Relaxed structures from a DFT study of Si2H6 adsorbed on bare Ni(111)

They can include metastable forms and reference structures, such as a clean host or a free molecule. Learned potentials proposed many of the starting structures, and made any amorphous part.

A slab (H6Ni64Si2, net moment 48.4 μB), relaxed in r2SCAN+rVV10 with the first 32 atoms held:
72
Lattice="9.8011 0 0 -4.9006 8.488 0 0 0 27" pbc="T T F"
Ni 0 1.415 5
Ni 2.45 1.415 5
Ni 4.901 1.415 5
Ni 7.351 1.415 5
Ni -1.225 3.537 5
Ni 1.225 3.537 5
Ni 3.675 3.537 5
Ni 6.126 3.537 5
Ni -2.45 5.659 5
Ni 0 5.659 5
Ni 2.45 5.659 5
Ni 4.901 5.659 5
Ni -3.675 7.781 5
Ni -1.225 7.781 5
Ni 1.225 7.781 5
Ni 3.675 7.781 5
Ni 1.225 0.707 7.001
Ni 3.675 0.707 7.001
Ni 6.126 0.707 7.001
Ni 8.576 0.707 7.001
Ni 0 2.829 7.001
Ni 2.45 2.829 7.001
Ni 4.901 2.829 7.001
Ni 7.351 2.829 7.001
Ni -1.225 4.951 7.001
Ni 1.225 4.951 7.001
Ni 3.675 4.951 7.001
Ni 6.126 4.951 7.001
Ni -2.45 7.073 7.001
Ni 0 7.073 7.001
Ni 2.45 7.073 7.001
Ni 4.901 7.073 7.001
Ni 0.006 0.007 8.986
Ni 1.227 2.128 9.009
Ni 3.702 2.111 9.002
Ni 6.141 2.124 9.003
Ni 8.573 2.116 9.01
Ni -2.437 4.228 9.002
Ni 0.018 4.239 9.007
Ni 2.457 4.232 8.987
Ni 4.911 4.232 8.994
Ni -3.65 6.349 8.991
Ni -1.209 6.347 8.996
Ni 1.232 6.368 8.985
Ni 3.68 6.356 8.988
Ni -2.437 8.485 8.982
Ni 0.019 8.485 8.986
Ni 2.449 8.48 8.985
Ni 2.515 5.665 10.944
Ni 0.039 1.363 10.981
Ni 2.481 1.377 10.975
Ni 4.901 1.387 11.006
Ni 7.368 1.352 11.048
Ni -1.182 3.519 11.041
Ni 1.329 3.489 11.049
Ni 3.707 3.528 10.973
Ni 6.08 3.583 11.049
Ni -2.442 5.689 10.969
Ni 0.03 5.732 11.017
Ni 4.916 5.679 10.972
Ni -3.654 7.774 10.974
Ni -1.236 7.79 10.966
Ni 1.261 7.763 10.985
Ni 3.722 7.76 10.965
H 6.194 0.634 11.96
H 0.334 6.033 12.506
H 1.625 3.571 12.575
H 5.875 3.689 12.591
Si 7.374 2.824 12.668
Si 0.054 4.302 12.675
H 7.375 2.673 14.146
H 0.021 4.332 14.159

A slab (H6Ni64Si2, net moment 37.3 μB), relaxed in rev-vdW-DF2 with the first 32 atoms held:
72
Lattice="9.8913 0 0 -4.9457 8.5661 0 0 0 27.2484" pbc="T T F"
Ni 0 1.428 5.046
Ni 2.472 1.428 5.046
Ni 4.946 1.428 5.046
Ni 7.419 1.428 5.046
Ni -1.236 3.57 5.046
Ni 1.236 3.57 5.046
Ni 3.709 3.57 5.046
Ni 6.182 3.57 5.046
Ni -2.473 5.711 5.046
Ni 0 5.711 5.046
Ni 2.473 5.711 5.046
Ni 4.946 5.711 5.046
Ni -3.709 7.853 5.046
Ni -1.236 7.853 5.046
Ni 1.236 7.853 5.046
Ni 3.709 7.853 5.046
Ni 1.236 0.714 7.065
Ni 3.709 0.714 7.065
Ni 6.182 0.714 7.065
Ni 8.655 0.714 7.065
Ni 0 2.855 7.065
Ni 2.472 2.855 7.065
Ni 4.946 2.855 7.065
Ni 7.419 2.855 7.065
Ni -1.236 4.997 7.065
Ni 1.236 4.997 7.065
Ni 3.709 4.997 7.065
Ni 6.182 4.997 7.065
Ni -2.473 7.138 7.065
Ni 0 7.138 7.065
Ni 2.473 7.138 7.065
Ni 4.946 7.138 7.065
Ni 7.426 0.001 9.088
Ni 1.236 2.133 9.073
Ni 3.719 2.132 9.074
Ni 6.191 2.128 9.086
Ni 8.657 2.132 9.086
Ni -2.463 4.284 9.084
Ni 0.007 4.281 9.079
Ni 2.478 4.288 9.078
Ni 4.954 4.28 9.071
Ni -3.698 6.424 9.073
Ni -1.219 6.417 9.09
Ni 1.241 6.422 9.09
Ni 3.711 6.433 9.08
Ni -4.939 8.561 9.068
Ni -2.465 8.559 9.068
Ni 0.005 8.554 9.09
Ni 0.036 1.427 11.098
Ni 2.489 1.446 11.06
Ni 4.92 1.449 11.084
Ni 1.266 3.534 11.07
Ni -1.22 3.564 11.07
Ni 3.72 3.562 11.073
Ni 6.17 3.589 11.074
Ni -2.489 5.691 11.104
Ni 2.523 5.682 11.083
Ni 4.953 5.674 11.065
Ni -3.696 7.849 11.102
Ni 3.779 7.82 11.142
Ni -1.269 7.867 11.141
Ni 1.248 7.85 11.136
Ni 7.415 1.524 11.151
Ni 0.028 5.606 11.154
H -2.493 7.184 12.049
H -4.901 8.504 12.057
H 7.425 1.772 12.69
H 0.048 5.364 12.695
Si 7.454 0.013 12.766
Si 0.002 7.118 12.773
H -0.148 7.181 14.259
H 2.677 8.519 14.25

A slab (H6Ni64Si2, net moment 38.3 μB), relaxed in vdW-DF2 with the first 32 atoms held:
72
Lattice="10.2343 0 0 -5.1172 8.8632 0 0 0 28.1934" pbc="T T F"
Ni 0 1.478 5.221
Ni 2.558 1.478 5.221
Ni 5.118 1.478 5.221
Ni 7.676 1.478 5.221
Ni -1.279 3.693 5.221
Ni 1.279 3.693 5.221
Ni 3.837 3.693 5.221
Ni 6.397 3.693 5.221
Ni -2.558 5.909 5.221
Ni 0 5.909 5.221
Ni 2.558 5.909 5.221
Ni 5.118 5.909 5.221
Ni -3.837 8.125 5.221
Ni -1.279 8.125 5.221
Ni 1.279 8.125 5.221
Ni 3.837 8.125 5.221
Ni 1.279 0.738 7.31
Ni 3.837 0.738 7.31
Ni 6.397 0.738 7.31
Ni 8.955 0.738 7.31
Ni 0 2.954 7.31
Ni 2.558 2.954 7.31
Ni 5.118 2.954 7.31
Ni 7.676 2.954 7.31
Ni -1.279 5.17 7.31
Ni 1.279 5.17 7.31
Ni 3.837 5.17 7.31
Ni 6.397 5.17 7.31
Ni -2.558 7.386 7.31
Ni 0 7.386 7.31
Ni 2.558 7.386 7.31
Ni 5.118 7.386 7.31
Ni 1.281 2.212 9.366
Ni 3.853 2.206 9.375
Ni 6.417 2.191 9.408
Ni 8.945 2.203 9.387
Ni -2.55 4.428 9.371
Ni 0.007 4.449 9.401
Ni 2.563 4.442 9.376
Ni 5.121 4.427 9.373
Ni -3.832 6.647 9.371
Ni -1.261 6.653 9.411
Ni 1.273 6.658 9.435
Ni 3.834 6.668 9.405
Ni 0.009 8.843 9.433
Ni -2.538 8.853 9.398
Ni 2.553 8.854 9.437
Ni 5.108 8.852 9.385
Ni 0.056 1.501 11.406
Ni 2.555 1.508 11.435
Ni 5.093 1.524 11.439
Ni -1.272 3.69 11.422
Ni 1.311 3.665 11.438
Ni 3.845 3.689 11.448
Ni 6.377 3.713 11.441
Ni -2.603 5.876 11.414
Ni 2.596 5.854 11.44
Ni 5.133 5.868 11.44
Ni -3.83 8.121 11.423
Ni 7.684 1.574 11.564
Ni 0.003 5.801 11.57
Ni 1.289 8.122 11.636
Ni 3.936 8.069 11.556
Ni -1.366 8.17 11.562
H 7.952 1.66 13.171
H -0.24 5.724 13.182
H -1.577 7.996 13.164
H 4.166 8.249 13.154
Si 7.754 0.021 13.257
Si -0.05 7.361 13.263
H 0.101 7.464 14.735
H 2.491 8.786 14.73

A slab (H6Ni64Si2, net moment 40.2 μB), relaxed in RPBE with the first 32 atoms held:
72
Lattice="10.0491 0 0 -5.0245 8.7028 0 0 0 27.6831" pbc="T T F"
Ni 0 1.451 5.127
Ni 2.512 1.451 5.127
Ni 5.025 1.451 5.127
Ni 7.537 1.451 5.127
Ni -1.256 3.627 5.127
Ni 1.256 3.627 5.127
Ni 3.768 3.627 5.127
Ni 6.281 3.627 5.127
Ni -2.512 5.802 5.127
Ni 0 5.802 5.127
Ni 2.512 5.802 5.127
Ni 5.025 5.802 5.127
Ni -3.768 7.978 5.127
Ni -1.256 7.978 5.127
Ni 1.256 7.978 5.127
Ni 3.768 7.978 5.127
Ni 1.256 0.725 7.178
Ni 3.768 0.725 7.178
Ni 6.281 0.725 7.178
Ni 8.793 0.725 7.178
Ni 0 2.901 7.178
Ni 2.512 2.901 7.178
Ni 5.025 2.901 7.178
Ni 7.537 2.901 7.178
Ni -1.256 5.076 7.178
Ni 1.256 5.076 7.178
Ni 3.768 5.076 7.178
Ni 6.281 5.076 7.178
Ni -2.512 7.252 7.178
Ni 0 7.252 7.178
Ni 2.512 7.252 7.178
Ni 5.025 7.252 7.178
Ni 1.259 2.169 9.208
Ni 3.785 2.164 9.213
Ni 6.298 2.155 9.231
Ni 8.793 2.166 9.22
Ni -2.5 4.348 9.213
Ni 5.034 4.346 9.21
Ni 0.008 4.358 9.226
Ni 2.519 4.358 9.214
Ni -3.756 6.525 9.214
Ni -1.237 6.528 9.231
Ni 1.257 6.529 9.243
Ni 3.77 6.537 9.228
Ni -2.499 8.693 9.221
Ni 0.008 8.687 9.24
Ni 2.519 8.696 9.242
Ni 5.028 8.693 9.217
Ni 0.047 1.46 11.219
Ni 2.515 1.471 11.229
Ni 5.015 1.482 11.241
Ni -1.239 3.619 11.234
Ni 1.29 3.597 11.231
Ni 3.783 3.618 11.235
Ni 6.275 3.64 11.234
Ni -2.53 5.774 11.229
Ni 2.554 5.754 11.243
Ni 5.051 5.761 11.234
Ni -3.751 7.972 11.239
Ni 7.554 1.531 11.331
Ni 0.013 5.706 11.338
Ni 3.867 7.925 11.321
Ni -1.32 8.011 11.323
Ni 1.272 7.969 11.341
H 4.198 8.014 12.847
H 7.765 1.728 12.88
H -0.172 5.517 12.893
H -1.649 7.93 12.852
Si 7.604 0 12.97
Si -0.03 7.242 12.977
H 0.003 7.295 14.472
H 2.549 8.66 14.465

A slab (H6Ni64Si2, net moment 37 μB), relaxed in rev-vdW-DF2 with the first 32 atoms held:
72
Lattice="9.8913 0 0 -4.9457 8.5661 0 0 0 27.2484" pbc="T T F"
Ni 0 1.428 5.046
Ni 2.472 1.428 5.046
Ni 4.946 1.428 5.046
Ni 7.419 1.428 5.046
Ni -1.236 3.57 5.046
Ni 1.236 3.57 5.046
Ni 3.709 3.57 5.046
Ni 6.182 3.57 5.046
Ni -2.473 5.711 5.046
Ni 0 5.711 5.046
Ni 2.473 5.711 5.046
Ni 4.946 5.711 5.046
Ni -3.709 7.853 5.046
Ni -1.236 7.853 5.046
Ni 1.236 7.853 5.046
Ni 3.709 7.853 5.046
Ni 1.236 0.714 7.065
Ni 3.709 0.714 7.065
Ni 6.182 0.714 7.065
Ni 8.655 0.714 7.065
Ni 0 2.855 7.065
Ni 2.472 2.855 7.065
Ni 4.946 2.855 7.065
Ni 7.419 2.855 7.065
Ni -1.236 4.997 7.065
Ni 1.236 4.997 7.065
Ni 3.709 4.997 7.065
Ni 6.182 4.997 7.065
Ni -2.473 7.138 7.065
Ni 0 7.138 7.065
Ni 2.473 7.138 7.065
Ni 4.946 7.138 7.065
Ni 0.005 0.006 9.073
Ni 7.423 0 9.074
Ni -1.236 2.142 9.095
Ni 1.238 2.148 9.087
Ni 3.724 2.137 9.085
Ni 6.194 2.149 9.089
Ni -2.464 4.274 9.09
Ni 0.011 4.28 9.092
Ni 2.478 4.276 9.072
Ni 4.952 4.278 9.076
Ni -3.695 6.416 9.074
Ni -1.221 6.409 9.084
Ni 1.239 6.421 9.073
Ni 3.712 6.421 9.068
Ni -2.465 8.563 9.07
Ni 0.011 8.564 9.075
Ni 0.025 1.383 11.086
Ni 2.498 1.39 11.071
Ni 4.938 1.404 11.108
Ni 1.339 3.513 11.137
Ni -1.204 3.557 11.15
Ni 3.727 3.564 11.076
Ni 6.119 3.626 11.138
Ni -2.477 5.746 11.076
Ni 2.516 5.723 11.053
Ni 4.943 5.739 11.067
Ni 0.014 5.793 11.135
Ni 1.259 7.837 11.093
Ni 3.739 7.838 11.065
Ni -3.7 7.851 11.071
Ni -1.254 7.865 11.065
Ni 7.435 1.37 11.158
H 6.216 0.65 12.04
H 1.747 3.615 12.624
H 0.297 6.067 12.638
H 5.85 3.763 12.66
Si 7.394 2.881 12.764
Si 0.088 4.309 12.768
H 7.367 2.748 14.253
H 0.078 4.285 14.26

A slab (H6Ni64Si2, net moment 37.6 μB), relaxed in vdW-DF2 with the first 32 atoms held:
72
Lattice="10.2343 0 0 -5.1172 8.8632 0 0 0 28.1934" pbc="T T F"
Ni 0 1.478 5.221
Ni 2.558 1.478 5.221
Ni 5.118 1.478 5.221
Ni 7.676 1.478 5.221
Ni -1.279 3.693 5.221
Ni 1.279 3.693 5.221
Ni 3.837 3.693 5.221
Ni 6.397 3.693 5.221
Ni -2.558 5.909 5.221
Ni 0 5.909 5.221
Ni 2.558 5.909 5.221
Ni 5.118 5.909 5.221
Ni -3.837 8.125 5.221
Ni -1.279 8.125 5.221
Ni 1.279 8.125 5.221
Ni 3.837 8.125 5.221
Ni 1.279 0.738 7.31
Ni 3.837 0.738 7.31
Ni 6.397 0.738 7.31
Ni 8.955 0.738 7.31
Ni 0 2.954 7.31
Ni 2.558 2.954 7.31
Ni 5.118 2.954 7.31
Ni 7.676 2.954 7.31
Ni -1.279 5.17 7.31
Ni 1.279 5.17 7.31
Ni 3.837 5.17 7.31
Ni 6.397 5.17 7.31
Ni -2.558 7.386 7.31
Ni 0 7.386 7.31
Ni 2.558 7.386 7.31
Ni 5.118 7.386 7.31
Ni 0.002 0.013 9.375
Ni 2.563 0 9.373
Ni 5.126 0 9.376
Ni 7.678 0.006 9.381
Ni 1.276 2.237 9.413
Ni 3.85 2.212 9.387
Ni 6.407 2.228 9.409
Ni 8.947 2.225 9.422
Ni -2.549 4.416 9.422
Ni 0 4.427 9.433
Ni 2.55 4.421 9.39
Ni 5.135 4.424 9.401
Ni -3.824 6.641 9.374
Ni -1.257 6.627 9.405
Ni 1.269 6.641 9.393
Ni 3.837 6.645 9.366
Ni 0.02 1.423 11.448
Ni 2.575 1.443 11.444
Ni 3.848 3.69 11.427
Ni 2.616 5.935 11.406
Ni -2.58 5.968 11.432
Ni 5.107 5.952 11.436
Ni -3.837 8.132 11.447
Ni -1.312 8.143 11.434
Ni 3.868 8.114 11.436
Ni 5.083 1.452 11.478
Ni 1.298 8.109 11.452
Ni 7.681 1.412 11.563
Ni 1.381 3.641 11.571
Ni -1.249 3.68 11.606
Ni 6.312 3.772 11.57
Ni 0.005 6.001 11.56
H 6.391 0.662 12.374
Si 7.649 2.925 13.207
H 1.57 3.817 13.181
H 6.238 3.809 13.191
H 0.256 6.084 13.179
Si 0.048 4.456 13.268
H 7.711 2.706 14.676
H -0.119 4.354 14.739

A slab (H6Ni64Si2, net moment 39.6 μB), relaxed in RPBE with the first 32 atoms held:
72
Lattice="10.0491 0 0 -5.0245 8.7028 0 0 0 27.6831" pbc="T T F"
Ni 0 1.451 5.127
Ni 2.512 1.451 5.127
Ni 5.025 1.451 5.127
Ni 7.537 1.451 5.127
Ni -1.256 3.627 5.127
Ni 1.256 3.627 5.127
Ni 3.768 3.627 5.127
Ni 6.281 3.627 5.127
Ni -2.512 5.802 5.127
Ni 0 5.802 5.127
Ni 2.512 5.802 5.127
Ni 5.025 5.802 5.127
Ni -3.768 7.978 5.127
Ni -1.256 7.978 5.127
Ni 1.256 7.978 5.127
Ni 3.768 7.978 5.127
Ni 1.256 0.725 7.178
Ni 3.768 0.725 7.178
Ni 6.281 0.725 7.178
Ni 8.793 0.725 7.178
Ni 0 2.901 7.178
Ni 2.512 2.901 7.178
Ni 5.025 2.901 7.178
Ni 7.537 2.901 7.178
Ni -1.256 5.076 7.178
Ni 1.256 5.076 7.178
Ni 3.768 5.076 7.178
Ni 6.281 5.076 7.178
Ni -2.512 7.252 7.178
Ni 0 7.252 7.178
Ni 2.512 7.252 7.178
Ni 5.025 7.252 7.178
Ni 0.006 0.007 9.213
Ni 7.542 -0.001 9.213
Ni -1.257 2.176 9.236
Ni 1.258 2.186 9.235
Ni 3.785 2.17 9.225
Ni 6.293 2.184 9.232
Ni -2.502 4.34 9.232
Ni 0.01 4.348 9.238
Ni 2.514 4.341 9.219
Ni 5.035 4.344 9.222
Ni -3.752 6.516 9.214
Ni -1.237 6.51 9.229
Ni 1.257 6.522 9.219
Ni 3.771 6.521 9.208
Ni -2.503 8.7 9.21
Ni 0.012 8.701 9.214
Ni 2.54 1.413 11.237
Ni 3.787 3.618 11.235
Ni -2.516 5.838 11.241
Ni 2.561 5.814 11.217
Ni 5.023 5.83 11.232
Ni -3.757 7.975 11.235
Ni -1.273 7.99 11.231
Ni 3.802 7.961 11.229
Ni 0.026 1.401 11.252
Ni 5.021 1.423 11.278
Ni 7.549 1.39 11.332
Ni -1.226 3.606 11.322
Ni 1.355 3.573 11.332
Ni 6.218 3.684 11.327
Ni 0.019 5.882 11.322
Ni 1.282 7.966 11.257
H 6.319 0.661 12.205
H 1.653 3.673 12.87
H 6.03 3.805 12.886
H 0.258 6.09 12.866
Si 7.53 2.916 12.955
Si 0.048 4.369 12.972
H 7.523 2.76 14.446
H 0 4.339 14.468
